Relaxed surfaces of Mo3C2 (C2/m)

Miller indices refer to the conventional cell with roughly a = 5.2 Å, b = 9.0 Å, c = 5.2 Å, beta = 109.7°. A slab's termination, or an adsorbate's site, needn't be the most stable one. Unless it was free, the lattice is the bulk crystal's, which may come from another functional.

A (131) slab (20 C and 30 Mo atoms), relaxed in r2SCAN:
50
Lattice="6.7337 0 0 2.7406 8.0826 0 0 0 23.152" pbc="T T F"
C 5.79 7.073 7.136
C 5.818 0.389 7.245
C 4.383 3.037 7.178
C 3.019 5.696 7.171
Mo 5.033 5.089 7.448
Mo 3.783 0.975 7.463
Mo 6.346 2.351 7.471
Mo 2.44 3.73 7.468
Mo 7.806 6.508 7.476
Mo 3.768 7.651 7.453
C 3.811 1.019 9.42
C 6.414 2.362 9.443
Mo 4.425 3.18 9.439
C 2.31 3.711 9.413
Mo 6.912 4.445 9.443
Mo 5.682 7.053 9.419
Mo 5.917 0.289 9.458
Mo 1.677 1.56 9.475
Mo 3.183 5.749 9.458
C 7.795 6.41 9.451
C 7.116 4.355 11.549
Mo 5.073 5.087 11.525
Mo 3.75 1.03 11.571
C 1.698 1.687 11.576
Mo 6.38 2.345 11.581
Mo 2.377 3.713 11.57
C 3.068 5.729 11.576
Mo 7.797 6.37 11.627
C 5.754 7.103 11.603
Mo 3.759 7.744 11.582
Mo 5.705 0.195 13.713
C 3.715 1.013 13.709
Mo 1.718 1.815 13.677
C 6.318 2.356 13.731
Mo 4.212 3.086 13.694
Mo 7.188 4.404 13.733
C 5.075 5.047 13.701
Mo 2.954 5.709 13.694
Mo 5.958 7.012 13.709
C 3.826 7.746 13.739
Mo 3.783 1.023 15.681
Mo 6.346 2.4 15.689
Mo 2.368 3.807 15.699
Mo 5.065 4.95 15.676
Mo 7.837 6.368 15.704
Mo 3.697 7.728 15.684
C 4.312 2.986 15.907
C 5.746 0.337 15.974
C 7.08 4.384 16.016
C 3.118 5.761 15.981

A (10-1) slab (20 C and 30 Mo atoms), relaxed in r2SCAN:
50
Lattice="6.0218 0 0 0 9.0045 0 0 0 23.1336" pbc="T T F"
C 5.998 4.502 7.107
C 3.011 1.495 7.152
C 2.949 4.502 7.206
C 3.011 7.509 7.152
Mo 1.573 0 7.432
Mo 4.466 0 7.445
Mo 1.501 3.047 7.421
Mo 4.45 3.058 7.437
Mo 4.45 5.947 7.437
Mo 1.501 5.957 7.421
C 1.474 0 9.406
C 4.492 0 9.395
Mo 0.072 1.603 9.45
Mo 2.91 1.572 9.417
C 4.48 3.068 9.408
Mo 0.097 4.502 9.41
C 4.48 5.936 9.408
Mo 0.072 7.402 9.45
Mo 2.91 7.432 9.417
Mo 2.86 4.502 9.461
Mo 1.518 0 11.561
Mo 4.45 0 11.572
C 5.995 1.438 11.567
Mo 1.482 3.007 11.569
Mo 4.486 3.007 11.565
C 2.984 4.502 11.567
C 5.995 4.502 11.567
Mo 1.482 5.998 11.569
Mo 4.486 5.998 11.565
C 5.995 7.566 11.567
C 1.476 0 13.738
C 4.494 0 13.727
Mo 3.058 1.572 13.716
Mo 5.896 1.603 13.684
C 1.488 3.068 13.725
Mo 3.108 4.502 13.673
Mo 5.871 4.502 13.723
C 1.488 5.936 13.725
Mo 3.058 7.432 13.716
Mo 5.896 7.402 13.684
Mo 1.502 0 15.689
Mo 4.394 0 15.701
Mo 4.467 3.047 15.712
Mo 1.517 3.058 15.697
Mo 1.517 5.947 15.697
Mo 4.467 5.957 15.712
C 3.018 4.502 15.927
C 2.957 1.495 15.982
C 5.991 4.502 16.026
C 2.957 7.509 15.982
